Relaxed structures: Zn0.9375Cd0.0625S0.25Se0.75/In0.25Al0.75P on Ge(110)

Each layer is strained to the substrate's lattice, and an alloy is one quasirandom cell.

A superlattice of the two layers (Al24Cd2In8P32S8Se24Zn30), relaxed in r2SCAN:
128
Lattice="7.9903 0 0 0 11.3 0 0 0 31.3654" pbc="T T T"
Zn 3.922 0 0.776
Zn 0.007 5.768 0.841
Zn 0.072 0.055 0.901
Zn 3.998 5.755 0.914
S 1.994 9.862 0.95
Se 5.996 9.89 0.928
Se 1.991 4.23 0.984
Se 6.007 4.239 1.007
S 0.012 7.146 2.753
Zn 2.02 8.407 2.834
S 0.012 1.336 2.906
Se 3.988 1.301 2.86
Zn 1.956 2.674 2.901
Zn 6.039 2.658 2.902
S 3.986 7.047 2.905
Zn 5.973 8.359 2.863
Zn 3.984 5.657 4.805
Cd 7.989 5.667 4.798
Se 1.991 9.824 4.846
Se 6.009 9.824 4.838
Zn 0.009 11.277 4.817
Se 2.09 4.115 4.856
Se 5.893 4.111 4.858
Zn 3.998 11.222 4.865
Se 0.01 1.348 6.865
Se 3.988 1.318 6.885
Zn 2.015 2.77 6.886
Zn 5.979 2.756 6.889
Se 3.984 7.032 6.864
Zn 2.017 8.516 6.924
Zn 5.974 8.468 6.875
Se 0.013 7.126 6.963
Se 1.994 4.211 8.871
Se 6.008 4.21 8.861
Zn 4.003 5.641 8.905
Zn 0.006 5.659 8.909
S 1.995 9.851 8.85
Se 5.99 9.857 8.874
Zn 0.061 11.225 8.881
Zn 3.927 11.173 8.858
S 0.013 7.143 10.716
Zn 2.016 8.412 10.718
S 0.013 1.333 10.769
Se 3.988 1.31 10.82
Zn 1.952 2.68 10.789
Zn 6.045 2.66 10.762
S 3.985 7.055 10.791
Zn 5.976 8.362 10.813
Se 5.892 4.105 12.718
Zn 3.985 5.622 12.657
Se 1.985 9.816 12.737
Zn 0.006 11.282 12.693
Se 2.095 4.098 12.758
Cd 0.003 5.645 12.752
Se 6.012 9.813 12.805
Zn 3.997 11.212 12.828
Se 7.988 1.47 14.66
Se 3.999 6.995 14.728
Zn 2.047 8.521 14.83
Se 4.006 1.358 14.853
Zn 2.02 2.898 14.904
Zn 5.973 2.896 14.852
Se 0 7.136 14.918
Zn 5.945 8.529 14.909
P 5.995 4.346 16.665
P 1.996 4.383 16.7
P 2.111 9.896 16.672
Al 4.013 5.642 16.786
Al 7.971 5.649 16.843
P 5.872 9.808 16.83
Al 4.008 11.24 16.849
In 7.97 11.202 16.802
In 2.014 2.889 18.75
In 5.972 2.89 18.741
P 4.091 7.001 18.744
P 3.993 1.306 18.761
P 7.988 1.383 18.823
P 7.889 7.03 18.773
In 2.009 8.471 18.753
Al 5.972 8.467 18.783
Al 4.006 0.008 20.743
Al 7.974 0.018 20.738
Al 4.005 5.701 20.732
P 5.991 9.917 20.713
P 2.002 4.397 20.79
P 5.981 4.373 20.8
Al 7.973 5.709 20.753
P 1.992 10 20.796
P 7.981 1.571 22.545
P 4.004 1.488 22.632
Al 2.01 2.893 22.625
Al 5.978 2.881 22.626
P 3.992 7.137 22.62
P -0.001 7.163 22.639
Al 2.01 8.494 22.623
Al 5.976 8.486 22.622
Al 4.009 0.002 24.52
P 1.997 4.379 24.488
P 5.991 4.354 24.48
Al 4.009 5.704 24.534
Al 7.974 5.708 24.529
P 2.097 9.907 24.493
In 7.969 11.297 24.545
P 5.888 9.825 24.569
P 3.997 1.297 26.494
In 2.02 2.885 26.545
P 4.096 6.988 26.546
P 7.888 7.025 26.51
Al 5.972 8.467 26.53
P 7.988 1.383 26.645
In 5.97 2.893 26.562
In 2.014 8.463 26.572
P 5.99 9.925 28.449
Al 4.01 0.018 28.478
Al 7.975 0.013 28.548
Al 7.978 5.722 28.502
P 2 4.407 28.585
P 5.99 4.378 28.629
Al 4.007 5.719 28.555
P 2.001 10.016 28.599
P 3.993 1.493 30.341
Al 1.995 2.822 30.341
Al 5.995 8.466 30.318
P 0.005 1.484 30.415
Al 5.998 2.807 30.391
P 0.012 7.184 30.358
P 3.986 7.181 30.421
Al 1.997 8.515 30.415
